Relaxed structures from a DFT study of Si on Se's site in free-standing monolayer 2H-MoSe2

They can include metastable forms and reference structures, such as a clean host or a free molecule. Learned potentials proposed many of the starting structures, and made any amorphous part.

A slab (Mo36Se71Si, charge +2), relaxed in r2SCAN+rVV10:
108
Lattice="19.822 0 0 -9.911 17.1663 0 0 0 19" pbc="T T F"
Se 3.366 1.901 7.808
Se 16.463 1.893 7.821
Se -1.671 4.833 7.812
Se 1.676 4.827 7.811
Se -8.213 16.163 7.807
Se 8.217 16.172 7.819
Se 6.636 1.904 7.855
Se 9.91 1.902 7.863
Se 13.193 1.909 7.864
Se 4.966 4.775 7.864
Se 8.266 4.772 7.864
Se 11.559 4.766 7.867
Se 14.849 4.775 7.867
Se -3.312 7.647 7.863
Se -0.001 7.64 7.87
Se 6.613 7.633 7.865
Se 9.906 7.626 7.864
Se 13.208 7.636 7.868
Se 3.315 7.656 7.857
Se -4.956 10.488 7.865
Se -1.651 10.499 7.866
Se 1.654 10.496 7.867
Se 4.949 10.492 7.863
Se 8.255 10.487 7.865
Se 11.566 10.479 7.866
Se -6.595 13.333 7.858
Se -3.294 13.345 7.864
Se -0.002 13.349 7.867
Se 6.596 13.331 7.862
Se 9.907 13.332 7.863
Se 3.298 13.352 7.868
Se -4.947 16.206 7.865
Se -1.645 16.211 7.864
Se 1.651 16.207 7.868
Se 4.939 16.203 7.867
Se -0.003 1.905 7.991
Mo 3.291 0.008 9.505
Mo 6.616 0.002 9.52
Mo 13.207 0.005 9.527
Mo 4.982 2.845 9.509
Mo 14.853 2.849 9.518
Mo 8.27 2.862 9.525
Mo 11.548 2.857 9.53
Mo 1.809 2.951 9.473
Mo 18.013 2.969 9.481
Mo -3.31 5.738 9.516
Mo 0.002 5.708 9.51
Mo 6.614 5.725 9.521
Mo 9.915 5.724 9.528
Mo 13.205 5.73 9.527
Mo 3.304 5.753 9.511
Mo -4.957 8.588 9.529
Mo -1.659 8.595 9.525
Mo 1.658 8.589 9.524
Mo 4.962 8.592 9.526
Mo 8.263 8.585 9.527
Mo 11.551 8.576 9.529
Mo -6.604 11.439 9.527
Mo -3.308 11.441 9.528
Mo 0.003 11.445 9.529
Mo 3.305 11.449 9.529
Mo 6.597 11.433 9.528
Mo 9.913 11.431 9.524
Mo -8.248 14.291 9.51
Mo -4.948 14.292 9.521
Mo -1.649 14.307 9.527
Mo 1.645 14.301 9.53
Mo 4.956 14.295 9.526
Mo 8.242 14.298 9.515
Mo 9.927 16.974 9.478
Mo 0.005 17.165 9.528
Mo 6.6 17.162 9.515
Si -0.006 1.901 10.618
Se 3.329 1.91 11.179
Se 6.622 1.905 11.183
Se 9.907 1.902 11.193
Se 13.204 1.91 11.189
Se 16.5 1.904 11.187
Se -1.658 4.794 11.192
Se 1.669 4.787 11.181
Se 4.959 4.769 11.165
Se 8.26 4.771 11.185
Se 11.56 4.766 11.19
Se 14.856 4.772 11.176
Se -3.306 7.636 11.186
Se 0 7.624 11.17
Se 3.311 7.642 11.186
Se 6.611 7.628 11.186
Se 9.904 7.626 11.193
Se 13.209 7.634 11.189
Se -4.957 10.49 11.192
Se -1.651 10.495 11.19
Se 1.654 10.49 11.189
Se 4.95 10.489 11.193
Se 8.257 10.489 11.188
Se 11.564 10.484 11.187
Se -6.602 13.346 11.182
Se -0.004 13.349 11.192
Se 6.605 13.34 11.187
Se 9.91 13.341 11.171
Se -3.3 13.35 11.188
Se 3.301 13.354 11.19
Se -8.239 16.192 11.188
Se -4.961 16.214 11.165
Se -1.652 16.214 11.186
Se 1.652 16.209 11.19
Se 4.95 16.209 11.179
Se 8.248 16.196 11.184

A slab (Mo36Se71Si, charge +2, net moment 2 μB), relaxed in r2SCAN+rVV10:
108
Lattice="19.822 0 0 -9.911 17.1663 0 0 0 19" pbc="T T F"
Se 3.365 1.894 7.811
Se 16.457 1.894 7.81
Se -1.671 4.827 7.812
Se 1.671 4.827 7.811
Se -8.218 16.166 7.811
Se 8.217 16.165 7.81
Se 6.631 1.906 7.858
Se 9.911 1.904 7.859
Se 13.191 1.906 7.857
Se 4.97 4.776 7.862
Se 8.266 4.769 7.863
Se 11.556 4.769 7.862
Se 14.852 4.776 7.863
Se -3.315 7.65 7.857
Se 0 7.642 7.865
Se 3.315 7.65 7.858
Se 6.612 7.635 7.863
Se 9.911 7.629 7.859
Se 13.21 7.635 7.863
Se -4.953 10.491 7.859
Se -1.652 10.496 7.863
Se 1.652 10.496 7.863
Se 4.953 10.491 7.86
Se 8.257 10.483 7.863
Se 11.566 10.483 7.863
Se -6.595 13.331 7.857
Se -3.298 13.348 7.863
Se 3.298 13.348 7.862
Se 6.595 13.331 7.857
Se 9.911 13.335 7.863
Se 0 13.351 7.862
Se -4.944 16.205 7.865
Se -1.647 16.209 7.863
Se 1.646 16.209 7.862
Se 4.944 16.206 7.866
Se 0 1.907 7.993
Mo 3.298 0.004 9.509
Mo 6.617 0.002 9.521
Mo 9.911 0.001 9.525
Mo 13.204 0.003 9.521
Mo 16.526 0.004 9.509
Mo 14.848 2.85 9.511
Mo 4.974 2.851 9.511
Mo 8.27 2.859 9.524
Mo 11.552 2.859 9.524
Mo 1.818 2.956 9.477
Mo 18.003 2.955 9.476
Mo -3.305 5.744 9.511
Mo 0.001 5.715 9.509
Mo 3.305 5.743 9.511
Mo 6.617 5.727 9.521
Mo 9.911 5.728 9.524
Mo 13.205 5.727 9.521
Mo -4.959 8.593 9.524
Mo -1.66 8.59 9.521
Mo 1.659 8.59 9.521
Mo 4.96 8.593 9.525
Mo 8.265 8.58 9.524
Mo 11.557 8.579 9.524
Mo -6.6 11.435 9.524
Mo -3.305 11.443 9.525
Mo 0 11.448 9.525
Mo 3.305 11.443 9.525
Mo 6.6 11.435 9.524
Mo 9.911 11.432 9.521
Mo -8.24 14.293 9.511
Mo -4.953 14.294 9.521
Mo -1.648 14.303 9.525
Mo 1.648 14.303 9.525
Mo 4.953 14.294 9.521
Mo 8.24 14.294 9.511
Mo 9.909 16.973 9.476
Si 0 1.906 10.612
Se 3.328 1.905 11.186
Se 6.619 1.907 11.183
Se 9.911 1.904 11.19
Se 13.203 1.908 11.183
Se 16.494 1.905 11.186
Se -1.663 4.79 11.184
Se 1.663 4.79 11.185
Se 4.963 4.773 11.169
Se 8.264 4.77 11.184
Se 11.559 4.769 11.184
Se 14.859 4.772 11.168
Se -3.31 7.639 11.183
Se 0 7.629 11.17
Se 3.31 7.639 11.183
Se 6.611 7.632 11.184
Se 9.911 7.629 11.19
Se 13.212 7.632 11.184
Se -4.953 10.491 11.19
Se -1.651 10.492 11.185
Se 1.651 10.492 11.185
Se 4.953 10.491 11.19
Se 8.258 10.486 11.184
Se 11.564 10.486 11.184
Se -6.602 13.341 11.183
Se 6.602 13.341 11.183
Se 9.911 13.342 11.168
Se -3.301 13.35 11.185
Se 0 13.351 11.188
Se 3.301 13.351 11.185
Se -8.246 16.192 11.184
Se -4.956 16.212 11.17
Se -1.65 16.211 11.185
Se 1.65 16.21 11.185
Se 4.956 16.212 11.168
Se 8.245 16.192 11.186

A slab (Mo36Se71Si, charge +1, net moment 1 μB), relaxed in r2SCAN+rVV10:
108
Lattice="19.822 0 0 -9.911 17.1663 0 0 0 19" pbc="T T F"
Se 3.366 1.897 7.815
Se 16.461 1.893 7.819
Se -1.67 4.83 7.813
Se 1.674 4.825 7.817
Se -8.214 16.164 7.812
Se 8.22 16.169 7.82
Se 6.633 1.903 7.858
Se 9.91 1.904 7.865
Se 13.192 1.906 7.859
Se 4.965 4.773 7.869
Se 8.264 4.77 7.865
Se 11.557 4.768 7.865
Se 14.853 4.775 7.865
Se -3.313 7.649 7.859
Se 0 7.64 7.869
Se 6.611 7.632 7.865
Se 9.908 7.628 7.865
Se 13.21 7.634 7.864
Se 3.314 7.653 7.858
Se -4.955 10.491 7.865
Se -1.651 10.498 7.864
Se 1.653 10.495 7.865
Se 4.952 10.491 7.865
Se 8.257 10.486 7.865
Se 11.564 10.483 7.864
Se -6.593 13.333 7.858
Se -3.297 13.347 7.864
Se 6.595 13.331 7.859
Se 9.91 13.337 7.866
Se -0.001 13.351 7.867
Se 3.299 13.35 7.866
Se -4.947 16.207 7.87
Se -1.646 16.21 7.865
Se 1.649 16.208 7.865
Se 4.943 16.204 7.866
Se -0.001 1.906 7.989
Mo 3.292 0.005 9.509
Mo 6.619 0.002 9.522
Mo 13.206 0.003 9.523
Mo 16.516 -0.002 9.511
Mo 4.982 2.844 9.513
Mo 14.846 2.849 9.513
Mo 1.808 2.947 9.478
Mo 8.267 2.861 9.525
Mo 11.553 2.859 9.525
Mo 18.015 2.961 9.479
Mo -3.307 5.743 9.511
Mo -0.001 5.712 9.51
Mo 6.615 5.726 9.522
Mo 9.912 5.723 9.525
Mo 13.205 5.728 9.522
Mo 3.302 5.752 9.513
Mo -4.959 8.588 9.525
Mo -1.659 8.593 9.522
Mo 1.66 8.59 9.523
Mo 4.96 8.59 9.526
Mo 8.26 8.583 9.525
Mo 11.558 8.579 9.525
Mo -6.605 11.438 9.525
Mo -3.303 11.443 9.526
Mo 0.001 11.445 9.526
Mo 3.303 11.446 9.526
Mo 6.601 11.436 9.526
Mo 9.912 11.433 9.522
Mo -8.24 14.291 9.512
Mo -4.949 14.292 9.522
Mo -1.651 14.305 9.526
Mo 1.649 14.303 9.526
Mo 4.955 14.296 9.523
Mo 8.237 14.292 9.513
Mo 9.923 16.982 9.48
Mo 0.003 17.164 9.526
Si -0.006 1.905 10.62
Se 3.329 1.907 11.183
Se 6.622 1.905 11.185
Se 9.91 1.904 11.187
Se 13.204 1.908 11.184
Se 16.496 1.905 11.182
Se -1.662 4.793 11.187
Se 1.665 4.788 11.181
Se 4.959 4.77 11.166
Se 8.261 4.77 11.184
Se 11.56 4.768 11.184
Se 14.859 4.772 11.168
Se -3.308 7.638 11.182
Se -0.001 7.627 11.168
Se 3.31 7.642 11.186
Se 6.61 7.629 11.184
Se 9.908 7.628 11.185
Se 13.211 7.632 11.184
Se -4.956 10.49 11.186
Se -1.651 10.493 11.186
Se 1.652 10.491 11.185
Se 4.952 10.491 11.188
Se 8.258 10.488 11.184
Se 11.563 10.485 11.184
Se -6.6 13.342 11.183
Se -3.3 13.35 11.186
Se 6.602 13.34 11.185
Se 9.91 13.343 11.168
Se -0.001 13.35 11.186
Se 3.302 13.352 11.185
Se -8.242 16.19 11.187
Se -4.959 16.213 11.166
Se -1.65 16.211 11.185
Se 1.652 16.21 11.186
Se 4.953 16.211 11.173
Se 8.248 16.193 11.18

A slab (Mo36Se71Si), relaxed in r2SCAN+rVV10:
108
Lattice="19.822 0 0 -9.911 17.1663 0 0 0 19" pbc="T T F"
Se 3.365 1.894 7.816
Se 16.458 1.894 7.816
Se -1.671 4.827 7.816
Se 1.671 4.827 7.816
Se -8.217 16.166 7.816
Se 8.218 16.166 7.816
Se 6.632 1.903 7.856
Se 9.911 1.904 7.868
Se 13.19 1.903 7.857
Se 4.964 4.773 7.867
Se 8.264 4.769 7.864
Se 11.559 4.769 7.865
Se 14.858 4.773 7.868
Se 0 7.641 7.869
Se 6.61 7.632 7.864
Se 9.911 7.629 7.868
Se 13.212 7.632 7.865
Se -3.312 7.652 7.857
Se 3.313 7.653 7.856
Se -4.953 10.491 7.868
Se -1.651 10.496 7.865
Se 1.651 10.497 7.865
Se 4.953 10.491 7.867
Se 8.258 10.486 7.864
Se 11.564 10.486 7.864
Se -6.591 13.331 7.857
Se -3.297 13.348 7.865
Se 3.298 13.348 7.865
Se 6.591 13.331 7.856
Se 9.911 13.341 7.867
Se 0 13.351 7.869
Se -4.945 16.206 7.869
Se -1.646 16.208 7.865
Se 1.647 16.208 7.865
Se 4.945 16.206 7.869
Se 0.001 1.906 7.982
Mo 3.298 0.003 9.507
Mo 6.62 0.002 9.521
Mo 13.202 0.002 9.521
Mo 16.524 0.003 9.507
Mo 4.982 2.844 9.51
Mo 14.841 2.844 9.51
Mo 1.804 2.949 9.475
Mo 8.264 2.861 9.524
Mo 11.558 2.861 9.524
Mo 18.018 2.948 9.475
Mo 0 5.715 9.507
Mo 6.616 5.726 9.521
Mo 9.911 5.721 9.524
Mo 13.206 5.726 9.521
Mo -3.302 5.752 9.51
Mo 3.302 5.753 9.51
Mo -4.958 8.587 9.524
Mo -1.66 8.592 9.521
Mo 1.66 8.592 9.521
Mo 4.959 8.587 9.524
Mo 8.258 8.583 9.524
Mo 11.564 8.583 9.524
Mo -6.605 11.439 9.524
Mo -3.3 11.445 9.526
Mo 0 11.444 9.526
Mo 3.301 11.446 9.526
Mo 6.605 11.439 9.524
Mo 9.911 11.434 9.521
Mo -8.232 14.29 9.51
Mo -4.951 14.293 9.521
Mo -1.651 14.304 9.526
Mo 1.652 14.305 9.526
Mo 4.951 14.293 9.521
Mo 8.232 14.29 9.51
Mo 9.911 16.99 9.475
Mo 0 17.162 9.526
Si 0 1.907 10.616
Se 3.327 1.906 11.178
Se 6.619 1.904 11.183
Se 9.911 1.905 11.182
Se 13.203 1.904 11.183
Se 16.495 1.906 11.178
Se -1.663 4.788 11.178
Se 1.663 4.789 11.178
Se 4.958 4.77 11.162
Se 8.26 4.769 11.182
Se 11.561 4.769 11.182
Se 14.864 4.769 11.162
Se -3.308 7.64 11.183
Se 0 7.627 11.165
Se 3.308 7.641 11.183
Se 6.609 7.629 11.182
Se 9.911 7.629 11.18
Se 13.213 7.629 11.182
Se -4.954 10.491 11.183
Se -1.651 10.492 11.184
Se 1.651 10.492 11.184
Se 4.954 10.491 11.182
Se 8.26 10.488 11.182
Se 11.562 10.488 11.182
Se -6.599 13.342 11.183
Se 6.599 13.342 11.183
Se 9.911 13.348 11.162
Se -3.302 13.351 11.184
Se 0 13.351 11.183
Se 3.302 13.351 11.184
Se -8.247 16.192 11.178
Se -4.957 16.213 11.165
Se -1.651 16.21 11.184
Se 1.651 16.21 11.184
Se 4.958 16.213 11.165
Se 8.247 16.192 11.178

A slab (Mo36Se71Si, net moment 2 μB), relaxed in r2SCAN+rVV10:
108
Lattice="19.822 0 0 -9.911 17.1663 0 0 0 19" pbc="T T F"
Se 0.002 1.904 7.837
Se 16.513 1.899 7.837
Se -1.654 4.796 7.814
Se 1.659 4.807 7.813
Se -8.241 16.2 7.848
Se 8.233 16.188 7.826
Se 3.307 1.902 7.855
Se 6.606 1.907 7.871
Se 9.91 1.907 7.872
Se 13.213 1.905 7.863
Se 4.957 4.767 7.866
Se 8.259 4.765 7.87
Se 11.565 4.766 7.868
Se 14.871 4.765 7.865
Se -3.306 7.637 7.859
Se 0.001 7.643 7.857
Se 3.309 7.639 7.86
Se 6.61 7.628 7.866
Se 9.913 7.625 7.868
Se 13.216 7.628 7.866
Se -4.956 10.491 7.868
Se -1.654 10.497 7.863
Se 1.652 10.498 7.861
Se 4.956 10.49 7.865
Se 8.26 10.485 7.865
Se 11.565 10.487 7.867
Se -6.605 13.348 7.868
Se 6.603 13.342 7.862
Se 9.912 13.343 7.86
Se -3.305 13.354 7.869
Se -0.002 13.355 7.867
Se 3.3 13.351 7.863
Se -4.954 16.212 7.87
Se -1.655 16.215 7.872
Se 1.649 16.214 7.867
Se 4.949 16.208 7.861
Mo 6.604 0.002 9.53
Mo 9.91 0 9.528
Mo 13.215 0.001 9.522
Mo -1.642 2.895 9.461
Mo 1.636 2.919 9.477
Mo 4.951 2.861 9.522
Mo 8.257 2.859 9.529
Mo 11.567 2.859 9.526
Mo 14.874 2.851 9.513
Mo -3.288 5.724 9.509
Mo 0.011 5.713 9.496
Mo 3.296 5.726 9.511
Mo 6.607 5.723 9.524
Mo 9.913 5.719 9.526
Mo 13.219 5.721 9.522
Mo -4.954 8.581 9.523
Mo -1.655 8.588 9.517
Mo 1.655 8.591 9.516
Mo 4.957 8.583 9.522
Mo 8.26 8.58 9.524
Mo 11.565 8.58 9.524
Mo -6.607 11.443 9.526
Mo -3.304 11.446 9.525
Mo 0 11.445 9.522
Mo 3.303 11.445 9.522
Mo 6.607 11.441 9.522
Mo 9.911 11.44 9.522
Mo -4.956 14.305 9.528
Mo -1.653 14.306 9.527
Mo 1.652 14.305 9.524
Mo 4.953 14.301 9.519
Mo 8.258 14.301 9.512
Mo 11.559 14.3 9.517
Mo 6.622 17.148 9.506
Mo 9.886 17.138 9.486
Mo -6.613 17.159 9.521
Si 0.035 1.855 11.041
Se 16.566 1.904 11.148
Se 3.261 1.92 11.161
Se 6.598 1.91 11.187
Se 9.913 1.907 11.185
Se 13.227 1.906 11.18
Se -1.624 4.754 11.162
Se 1.635 4.774 11.176
Se 4.947 4.771 11.175
Se 8.258 4.768 11.183
Se 11.569 4.767 11.182
Se 14.881 4.763 11.168
Se -3.297 7.625 11.175
Se 0.001 7.623 11.161
Se 3.301 7.63 11.174
Se 6.607 7.629 11.182
Se 9.913 7.627 11.182
Se 13.218 7.626 11.181
Se -4.954 10.489 11.182
Se -1.651 10.49 11.179
Se 1.651 10.491 11.179
Se 4.955 10.491 11.179
Se 8.259 10.488 11.181
Se 11.563 10.488 11.181
Se 9.907 13.349 11.175
Se -6.612 13.353 11.182
Se -3.305 13.352 11.185
Se 0.001 13.351 11.181
Se 3.304 13.352 11.18
Se 6.608 13.352 11.175
Se -8.277 16.221 11.172
Se -4.962 16.215 11.184
Se -1.653 16.213 11.185
Se 1.655 16.212 11.182
Se 4.963 16.213 11.171
Se 8.258 16.211 11.177

A slab (Mo36Se71Si, net moment 2 μB), relaxed in HSE06:
108
Lattice="19.6876 0 0 -9.8438 17.05 0 0 0 19" pbc="T T F"
Se 0.001 1.893 7.832
Se 16.395 1.887 7.84
Se -1.646 4.765 7.818
Se 1.649 4.778 7.812
Se -8.185 16.087 7.842
Se 8.17 16.075 7.823
Se 3.288 1.891 7.851
Se 6.565 1.894 7.881
Se 9.844 1.895 7.89
Se 13.121 1.893 7.879
Se 4.928 4.737 7.872
Se 8.207 4.733 7.886
Se 11.487 4.733 7.887
Se 14.768 4.733 7.879
Se -3.285 7.586 7.872
Se 0 7.595 7.864
Se 3.288 7.59 7.867
Se 6.567 7.577 7.877
Se 9.847 7.572 7.885
Se 13.127 7.575 7.883
Se -4.921 10.419 7.883
Se -1.644 10.428 7.877
Se 1.639 10.429 7.872
Se 4.921 10.42 7.875
Se 8.204 10.413 7.876
Se 11.488 10.413 7.88
Se 6.554 13.25 7.869
Se -6.558 13.255 7.876
Se -3.281 13.264 7.883
Se -0.004 13.267 7.883
Se 3.274 13.262 7.875
Se 9.845 13.25 7.866
Se -4.919 16.103 7.878
Se -1.642 16.106 7.887
Se 1.636 16.105 7.885
Se 4.91 16.098 7.872
Mo -1.632 2.874 9.449
Mo 6.558 0.004 9.533
Mo 9.842 0.001 9.539
Mo 13.125 0.002 9.53
Mo 4.917 2.842 9.518
Mo 8.201 2.841 9.538
Mo 11.489 2.84 9.538
Mo 14.774 2.832 9.518
Mo 1.626 2.9 9.464
Mo -3.264 5.685 9.513
Mo 0.015 5.675 9.491
Mo 3.274 5.687 9.507
Mo 6.562 5.684 9.528
Mo 9.846 5.681 9.537
Mo 13.131 5.682 9.533
Mo -4.92 8.523 9.532
Mo -1.643 8.529 9.521
Mo 1.644 8.533 9.516
Mo 4.924 8.526 9.524
Mo 8.204 8.522 9.531
Mo 11.487 8.522 9.534
Mo -6.563 11.365 9.531
Mo -3.282 11.369 9.532
Mo -0.001 11.369 9.529
Mo 3.28 11.369 9.526
Mo 6.562 11.363 9.524
Mo 9.843 11.362 9.524
Mo -4.925 14.209 9.529
Mo -1.644 14.211 9.536
Mo 1.64 14.209 9.533
Mo 4.918 14.204 9.522
Mo 8.201 14.204 9.507
Mo 11.482 14.206 9.513
Mo -6.575 17.047 9.512
Mo 6.579 17.032 9.502
Mo 9.817 17.02 9.47
Si 0.044 1.83 11.034
Se 3.236 1.908 11.148
Se 16.461 1.891 11.139
Se 6.547 1.898 11.182
Se 9.844 1.896 11.188
Se 13.141 1.893 11.182
Se -1.606 4.715 11.15
Se 1.624 4.739 11.163
Se 4.911 4.737 11.166
Se 8.2 4.737 11.184
Se 11.492 4.735 11.186
Se 14.785 4.729 11.168
Se -3.272 7.571 11.174
Se 0.003 7.568 11.154
Se 3.278 7.576 11.166
Se 6.56 7.578 11.179
Se 9.845 7.577 11.184
Se 13.13 7.575 11.184
Se -4.922 10.419 11.182
Se -1.64 10.418 11.178
Se 1.641 10.418 11.176
Se 4.921 10.419 11.175
Se 8.203 10.419 11.177
Se 11.483 10.42 11.18
Se -6.571 13.266 11.176
Se -3.286 13.264 11.184
Se -0.001 13.261 11.182
Se 3.283 13.261 11.179
Se 6.565 13.263 11.168
Se 9.84 13.262 11.164
Se -8.226 16.114 11.158
Se -4.938 16.11 11.173
Se -1.647 16.105 11.186
Se 1.644 16.103 11.184
Se 4.934 16.104 11.165
Se 8.204 16.103 11.164

A slab (Mo36Se71Si, charge -1, net moment 1 μB), relaxed in r2SCAN+rVV10:
108
Lattice="19.822 0 0 -9.911 17.1663 0 0 0 19" pbc="T T F"
Se 0.001 1.907 7.835
Se 3.33 1.889 7.826
Se 16.495 1.889 7.824
Se -1.648 4.799 7.824
Se 1.649 4.799 7.826
Se -8.23 16.2 7.828
Se 8.232 16.199 7.825
Se 6.615 1.903 7.858
Se 9.911 1.905 7.863
Se 13.208 1.903 7.855
Se 4.954 4.767 7.857
Se 8.259 4.766 7.863
Se 11.563 4.767 7.861
Se 14.868 4.767 7.855
Se -3.304 7.638 7.855
Se 0.001 7.644 7.852
Se 3.305 7.637 7.856
Se 6.607 7.629 7.862
Se 9.911 7.629 7.864
Se 13.216 7.63 7.861
Se -4.954 10.491 7.863
Se -1.651 10.495 7.86
Se 1.652 10.495 7.86
Se 4.955 10.491 7.862
Se 8.259 10.491 7.862
Se 11.564 10.491 7.862
Se -6.6 13.347 7.858
Se -3.299 13.349 7.861
Se 3.3 13.349 7.859
Se 6.601 13.346 7.855
Se 0 13.351 7.862
Se 9.912 13.354 7.856
Se -4.943 16.205 7.854
Se -1.648 16.209 7.861
Se 1.648 16.209 7.86
Se 4.944 16.205 7.851
Mo 1.679 2.875 9.464
Mo 4.957 2.852 9.505
Mo 8.26 2.858 9.519
Mo 11.564 2.858 9.517
Mo 14.866 2.852 9.501
Mo 18.145 2.876 9.462
Mo -3.296 5.727 9.502
Mo -0.001 5.733 9.499
Mo 3.297 5.727 9.504
Mo 6.606 5.721 9.516
Mo 9.911 5.72 9.519
Mo 13.217 5.721 9.514
Mo -4.953 8.584 9.518
Mo -1.651 8.589 9.514
Mo 1.652 8.589 9.514
Mo 4.954 8.584 9.518
Mo 8.259 8.583 9.519
Mo 11.564 8.583 9.519
Mo -6.605 11.445 9.519
Mo -3.301 11.445 9.519
Mo 0.001 11.445 9.519
Mo 3.303 11.445 9.519
Mo 6.606 11.445 9.518
Mo 9.911 11.446 9.515
Mo -8.251 14.309 9.504
Mo -4.95 14.302 9.516
Mo -1.65 14.304 9.52
Mo 1.651 14.304 9.518
Mo 4.951 14.302 9.513
Mo 8.252 14.309 9.503
Mo 9.911 17.136 9.464
Mo -6.597 17.162 9.501
Mo -3.298 17.163 9.516
Mo 0.001 17.163 9.519
Mo 3.299 17.163 9.513
Mo 6.599 17.161 9.497
Si 0.001 1.907 10.98
Se 3.279 1.904 11.156
Se 6.6 1.905 11.172
Se 9.912 1.906 11.175
Se 13.223 1.905 11.169
Se 16.543 1.903 11.152
Se -1.637 4.749 11.154
Se 1.636 4.749 11.153
Se 4.944 4.762 11.162
Se 8.256 4.767 11.175
Se 11.567 4.766 11.173
Se 14.879 4.761 11.159
Se -3.298 7.623 11.17
Se 0 7.628 11.166
Se 3.298 7.624 11.17
Se 6.605 7.627 11.174
Se 9.911 7.629 11.175
Se 13.218 7.626 11.173
Se -4.954 10.49 11.175
Se -1.65 10.49 11.175
Se 1.652 10.491 11.175
Se 4.955 10.491 11.175
Se 8.26 10.494 11.174
Se 11.562 10.494 11.174
Se -6.609 13.359 11.171
Se -3.303 13.351 11.176
Se 0.001 13.351 11.176
Se 3.304 13.352 11.174
Se 6.61 13.359 11.169
Se 9.911 13.365 11.161
Se -8.268 16.236 11.154
Se -4.957 16.213 11.168
Se -1.651 16.211 11.176
Se 1.653 16.211 11.174
Se 4.958 16.213 11.164
Se 8.268 16.235 11.153

A slab (Mo36Se71Si, charge -2), relaxed in r2SCAN+rVV10:
108
Lattice="19.822 0 0 -9.911 17.1663 0 0 0 19" pbc="T T F"
Se 0.001 1.907 7.798
Se 3.314 1.892 7.845
Se 16.511 1.892 7.843
Se -1.643 4.784 7.843
Se 1.643 4.783 7.846
Se -8.241 16.212 7.848
Se 8.243 16.211 7.844
Se 6.61 1.9 7.87
Se 9.911 1.903 7.875
Se 13.213 1.9 7.867
Se 4.95 4.765 7.867
Se 8.257 4.764 7.876
Se 11.564 4.764 7.875
Se 14.872 4.765 7.865
Se -3.299 7.635 7.868
Se 0 7.64 7.863
Se 3.299 7.634 7.869
Se 6.603 7.629 7.876
Se 9.911 7.629 7.877
Se 13.218 7.63 7.875
Se -4.952 10.492 7.876
Se -1.65 10.495 7.873
Se 1.65 10.495 7.873
Se 4.953 10.491 7.875
Se 8.257 10.493 7.876
Se 11.565 10.494 7.876
Se 3.299 13.35 7.873
Se -6.6 13.353 7.871
Se -3.299 13.35 7.875
Se 0 13.351 7.875
Se 6.601 13.352 7.869
Se 9.912 13.358 7.867
Se -4.946 16.207 7.865
Se -1.649 16.208 7.874
Se 1.648 16.208 7.873
Se 4.947 16.206 7.862
Mo -0.001 0.033 9.475
Mo -1.622 2.846 9.473
Mo 1.625 2.843 9.474
Mo 4.953 2.854 9.515
Mo 8.258 2.855 9.531
Mo 11.565 2.854 9.529
Mo 14.87 2.854 9.512
Mo -3.297 5.723 9.512
Mo -0.001 5.731 9.511
Mo 3.297 5.722 9.515
Mo 6.602 5.719 9.527
Mo 9.911 5.719 9.531
Mo 13.219 5.719 9.525
Mo -4.95 8.584 9.53
Mo -1.648 8.589 9.526
Mo 1.648 8.588 9.526
Mo 4.95 8.584 9.53
Mo 8.257 8.584 9.532
Mo 11.565 8.584 9.531
Mo -6.603 11.448 9.531
Mo -3.3 11.445 9.532
Mo 0 11.447 9.532
Mo 3.301 11.446 9.531
Mo 6.603 11.448 9.53
Mo 9.911 11.45 9.527
Mo -8.254 14.31 9.515
Mo -4.948 14.305 9.528
Mo -1.649 14.303 9.533
Mo 1.649 14.303 9.531
Mo 4.949 14.305 9.525
Mo 8.255 14.31 9.514
Mo -6.598 17.163 9.513
Mo -3.3 17.16 9.528
Mo 0 17.161 9.532
Mo 3.301 17.159 9.525
Mo 6.601 17.161 9.51
Si 0 1.907 11.202
Se 3.254 1.909 11.162
Se 6.593 1.903 11.182
Se 9.912 1.904 11.187
Se 13.23 1.903 11.18
Se 16.569 1.908 11.157
Se -1.629 4.725 11.159
Se 1.627 4.724 11.159
Se 4.937 4.758 11.173
Se 8.254 4.764 11.185
Se 11.569 4.764 11.184
Se 14.885 4.757 11.17
Se -3.293 7.618 11.18
Se 0 7.621 11.179
Se 3.293 7.618 11.181
Se 6.601 7.626 11.185
Se 9.911 7.629 11.186
Se 13.221 7.625 11.184
Se -4.953 10.491 11.187
Se -1.65 10.489 11.187
Se 1.651 10.489 11.187
Se 4.953 10.492 11.187
Se 8.259 10.497 11.185
Se 11.563 10.497 11.185
Se -6.611 13.366 11.182
Se -3.303 13.352 11.188
Se 0.001 13.351 11.19
Se 3.304 13.353 11.187
Se 6.611 13.366 11.181
Se 9.911 13.373 11.173
Se -4.963 16.216 11.182
Se -1.652 16.211 11.188
Se 1.654 16.211 11.187
Se 4.964 16.217 11.178
Se -8.285 16.256 11.159
Se 8.284 16.254 11.16
